Relaxed point defects in Bi2Se3 (C2/m)

Each is one defect in a periodic cell, named by the atoms that it adds and removes. Nearby atoms may have rearranged, and its site needn't be the most stable one. Unless it was free, the lattice is the bulk crystal's, which may come from another functional.

One interstitial N atom (Bi20NSe30, charge -3), relaxed in r2SCAN+rVV10:
51
Lattice="-0.5838 0 9.5391 7.4616 -10.1101 -0.0381 7.4616 10.1101 -0.0381" pbc="T T T"
Se 2.316 0.089 1.21
Se 9.768 5.982 1.181
Se 6.298 8.1 1.208
Se 6.159 -7.883 1.33
Se 9.922 -2.016 1.293
Se 6.16 3.85 1.338
Se 9.833 -6.154 1.411
Se 9.838 2.119 1.416
Se 6.434 -4 1.687
Se 6.449 -0.044 1.681
Bi 4.044 -2.023 1.757
Bi 11.32 -3.997 2.646
Bi 11.323 -0.039 2.649
Bi 0.134 -0.178 2.837
Bi 3.873 2.013 2.812
Bi 11.328 4.063 2.788
Bi 7.584 6.266 2.805
Bi 7.536 -6.217 2.927
Bi 7.539 2.175 2.93
Bi 7.656 -2.023 3.295
N 8.291 8.097 3.938
Se 2.579 -2.017 4.479
Se 9.381 -4.1 4.591
Se 9.379 0.056 4.591
Se 12.405 -2.023 4.656
Se 1.829 1.857 4.687
Se 9.28 4.213 4.653
Se 12.401 2.144 4.754
Se 4.935 3.921 4.795
Se 5.168 -4.044 5.123
Se 5.172 0.002 5.122
Bi 14.156 0.067 6.426
Bi 6.772 -2.021 6.531
Bi 10.348 -2.024 6.486
Bi 6.691 5.999 6.466
Bi 10.391 2.078 6.659
Bi 2.928 3.981 6.699
Bi 6.594 -6.02 6.798
Bi 3.011 -3.992 6.798
Bi 3.013 -0.056 6.794
Bi 6.592 1.977 6.799
Se 7.875 8.089 7.775
Se 11.857 0.015 7.919
Se 4.392 6.047 7.958
Se 7.882 -8.223 8.113
Se 8.087 -4.135 8.08
Se 8.081 0.089 8.083
Se 7.888 4.179 8.11
Se 4.297 -6.08 8.314
Se 4.295 2.033 8.315
Se 4.223 -2.023 8.437

One interstitial N atom (Bi20NSe30, charge -1), loosely relaxed in r2SCAN+rVV10:
51
Lattice="-0.5838 0 9.5391 7.4616 -10.1101 -0.0381 7.4616 10.1101 -0.0381" pbc="T T T"
Se 6.14 3.816 1.187
Se 6.216 -8.105 1.334
Se 9.969 6.11 1.343
Se 6.226 7.946 1.267
Se 9.838 -6.128 1.365
Se 6.419 -4.096 1.43
Se 9.873 -2 1.386
Se 6.458 -0.069 1.379
Se 9.86 2.146 1.377
Se 2.293 -0.122 1.504
Bi 3.974 -1.958 2.66
Bi 7.478 2.043 2.747
Bi 7.587 6.021 2.703
Bi 7.501 -6.238 2.79
Bi 11.265 -4.022 2.795
Bi 11.228 0.131 2.815
Bi 3.775 2.043 2.842
Bi 7.61 -2.092 2.883
Bi 11.31 4.104 2.872
Bi 7.413 9.748 2.945
N 8.039 7.832 4.127
Se 9.273 -4.093 4.668
Se 12.34 -2.013 4.724
Se 9.243 0.08 4.676
Se 1.811 1.956 4.746
Se 9.306 4.149 4.716
Se 2.261 -2.103 4.81
Se 5.106 0.003 4.848
Se 12.437 2.039 4.797
Se 4.993 3.994 4.751
Se 5.165 -4.116 4.96
Bi 6.775 6.21 6.373
Bi 10.389 -2.061 6.59
Bi 14.212 0.041 6.582
Bi 6.743 -6.078 6.748
Bi 6.681 -1.99 6.728
Bi 3.083 0.1 6.709
Bi 10.475 1.973 6.69
Bi 6.739 2.112 6.706
Bi 3.042 4.055 6.659
Bi 3.115 -4.191 6.798
Se 11.875 -0.056 8.034
Se 7.922 4.217 8.02
Se 4.482 6.107 7.963
Se 7.949 8.086 7.96
Se 8.002 -8.199 8.147
Se 7.973 -4.058 8.115
Se 7.979 0.08 8.096
Se 4.425 -2.006 8.197
Se 4.45 2.094 8.218
Se 4.486 -6.199 8.293

One interstitial N atom (Bi20NSe30, charge -2, atomic moments summing to 0.7 μB), relaxed in r2SCAN+rVV10:
51
Lattice="-0.5838 0 9.5391 7.4616 -10.1101 -0.0381 7.4616 10.1101 -0.0381" pbc="T T T"
Se 9.771 5.999 1.143
Se 2.312 0.07 1.175
Se 6.184 8.099 1.235
Se 6.115 -7.881 1.341
Se 6.116 3.837 1.343
Se 9.839 -6.163 1.424
Se 9.843 2.125 1.421
Se 9.812 -2.018 1.467
Se 6.485 -4.016 1.558
Se 6.483 -0.018 1.554
Bi 4.006 -2.022 1.772
Bi 11.283 -4.049 2.794
Bi 0.116 -0.182 2.802
Bi 11.284 0.014 2.798
Bi 3.861 2.001 2.808
Bi 11.318 4.071 2.781
Bi 7.569 6.262 2.765
Bi 7.524 -6.202 2.902
Bi 7.529 2.159 2.905
Bi 7.563 -2.017 3.13
N 8.295 8.092 3.879
Se 2.582 -2.018 4.411
Se 9.272 4.224 4.647
Se 9.3 -4.115 4.682
Se 12.377 -2.02 4.707
Se 9.301 0.069 4.685
Se 1.815 1.847 4.679
Se 12.383 2.132 4.756
Se 4.917 3.934 4.791
Se 5.254 -4.043 5.032
Se 5.257 0.004 5.03
Bi 14.193 0.06 6.459
Bi 6.729 6.01 6.492
Bi 10.381 -2.024 6.564
Bi 3.089 -4.021 6.691
Bi 6.797 -2.019 6.73
Bi 3.09 -0.024 6.684
Bi 10.404 2.067 6.66
Bi 2.943 3.99 6.696
Bi 6.635 -6.021 6.78
Bi 6.635 1.977 6.778
Se 7.931 8.088 7.801
Se 11.873 0.02 7.944
Se 4.409 6.042 7.982
Se 7.896 -8.218 8.125
Se 7.9 4.179 8.119
Se 8.019 -4.129 8.182
Se 8.017 0.086 8.19
Se 4.331 -6.07 8.268
Se 4.339 -2.02 8.323
Se 4.332 2.017 8.268
